Relaxed structures: F-43m InAs(110) on P21/m ZrS3(001)

2 cells of InAs(110) on 3 of ZrS3(001), with [001] along [1-10]; the film is strained by +3.5% and +3.5% in the plane and −2.3% along its normal. The learned potential PET-MAD placed the film on the substrate, for up to three pairs of terminations. DFT then relaxed up to 6 Å on each side of the interface, with the rest of the substrate held and the rest of the film rigid, and the same atoms of each slab alone.

The interface (22 As, 22 In, 54 S and 18 Zr atoms), relaxed in r2SCAN+rVV10:
116
Lattice="3.6367 5.1429 0 -7.2734 5.1429 0 0 0 60.48" pbc="T T F"
S -2.734 1.978 6.68
S 0.903 1.978 6.68
S -6.364 5.057 6.673
S -2.727 5.057 6.673
S 0.91 5.057 6.673
S -2.734 7.121 6.68
Zr -0.911 0.947 8.249
Zr -4.548 6.089 8.249
Zr -0.911 6.089 8.249
S -4.546 3.519 9.162
S -0.909 3.518 9.162
S -4.546 8.661 9.162
S -6.365 6.085 10.113
S -2.728 6.085 10.113
S 0.908 6.085 10.113
Zr -2.727 3.515 11.024
Zr 0.909 3.515 11.024
Zr -2.727 8.658 11.024
S -0.909 2.474 12.584
S -4.546 4.537 12.604
S -0.909 4.537 12.604
S 2.728 4.537 12.604
S -4.546 7.617 12.584
S -0.909 7.617 12.584
S -2.727 3.149 15.644
S 0.909 3.149 15.644
S -6.364 6.229 15.624
S -2.727 6.229 15.624
S 0.909 6.229 15.624
S -2.727 8.292 15.644
Zr -0.909 2.108 17.204
Zr -4.546 7.251 17.204
Zr -0.909 7.251 17.204
S -4.546 4.681 18.101
S -0.909 4.681 18.101
S 2.728 4.681 18.101
S -2.727 2.108 19.074
S 0.909 2.108 19.074
S -2.727 7.251 19.074
Zr -6.364 4.681 19.971
Zr -2.727 4.681 19.971
Zr 0.909 4.681 19.971
S -4.546 3.64 21.531
S -0.909 3.64 21.531
S -4.546 8.783 21.531
S -4.546 5.703 21.55
S -0.909 5.703 21.55
S 2.728 5.703 21.55
S -2.727 2.251 24.57
S 0.909 2.251 24.57
S -2.727 4.315 24.59
S 0.909 4.315 24.59
S -2.727 7.394 24.57
S -2.727 9.458 24.59
Zr -4.546 3.274 26.15
Zr -0.909 3.274 26.15
Zr -4.546 8.417 26.15
S -0.941 0.719 27.014
S -4.482 5.843 27.101
S -0.94 5.849 27.112
S -2.741 3.272 28.034
S 0.913 3.27 27.98
S -2.718 8.416 28.008
Zr -6.393 5.864 28.876
Zr -2.689 5.826 29.042
Zr 0.919 5.86 28.957
S 2.736 4.719 30.219
S -0.859 4.37 30.365
S -0.895 1.742 30.477
S -4.551 6.999 30.48
S -0.96 7.379 30.517
S -4.587 4.812 30.554
As -1.379 6.995 32.74
In -0.203 4.59 32.825
As 2.401 4.711 32.971
In -4.043 7.416 33.033
In -3.963 3.364 34.735
As -1.305 3.278 34.841
As -4.985 5.822 34.89
In -0.403 0.769 35.077
As -1.287 7.173 36.89
In -0.408 4.63 36.964
In -3.979 7.151 36.977
As 2.286 4.512 37.085
In -0.372 0.747 39.083
In -4.009 3.319 39.083
As -1.311 3.279 39.083
As -4.947 5.851 39.083
In -0.372 4.604 41.186
As 2.326 4.565 41.187
As -1.311 7.136 41.187
In -4.009 7.176 41.186
In -0.372 0.747 43.29
In -4.009 3.319 43.29
As -1.311 3.279 43.29
As -4.947 5.851 43.29
In -0.372 4.604 45.393
As 2.326 4.565 45.394
As -1.311 7.136 45.394
In -4.009 7.176 45.393
In -0.372 0.747 47.497
In -4.009 3.319 47.497
As -1.311 3.279 47.497
As -4.947 5.851 47.497
In -0.362 4.616 49.569
As 2.346 4.589 49.622
In -3.999 7.188 49.569
As -1.291 7.16 49.622
As -1.317 3.263 51.689
As -4.954 5.835 51.689
In -0.369 0.746 51.781
In -4.006 3.318 51.781
In -0.124 4.961 53.291
In -3.76 7.532 53.291
As 2.421 4.7 54.007
As -1.215 7.271 54.007

The strained slab of F-43m InAs(110) alone (22 As and 22 In atoms), relaxed in r2SCAN+rVV10:
44
Lattice="3.6367 5.1429 0 -7.2734 5.1429 0 0 0 34.56" pbc="T T F"
As 2.453 4.658 6.552
As -1.184 7.23 6.552
In -0.085 4.926 7.27
In -3.722 7.498 7.27
In -0.345 0.699 8.781
In -3.982 3.27 8.78
As -1.287 3.224 8.872
As -4.924 5.795 8.872
As 2.371 4.541 10.948
As -1.266 7.112 10.948
In -0.335 4.571 10.991
In -3.972 7.143 10.991
In -0.344 0.703 13.071
As -1.282 3.234 13.071
In -3.98 3.274 13.071
As -4.919 5.806 13.071
As 2.355 4.52 15.175
In -0.344 4.56 15.175
In -3.98 7.131 15.175
As -1.282 7.092 15.175
In -0.344 0.703 17.278
As -1.282 3.234 17.279
In -3.98 3.274 17.278
As -4.919 5.806 17.279
As 2.355 4.52 19.382
In -0.344 4.56 19.382
In -3.98 7.131 19.382
As -1.282 7.092 19.382
In -0.344 0.703 21.486
As -1.282 3.234 21.486
In -3.98 3.274 21.486
As -4.919 5.806 21.486
As 2.375 4.544 23.61
In -0.333 4.572 23.558
In -3.97 7.143 23.558
As -1.262 7.116 23.61
As -1.288 3.219 25.678
As -4.925 5.79 25.678
In -0.34 0.702 25.769
In -3.977 3.273 25.769
In -0.095 4.916 27.28
In -3.732 7.487 27.28
As 2.45 4.655 27.995
As -1.187 7.227 27.995
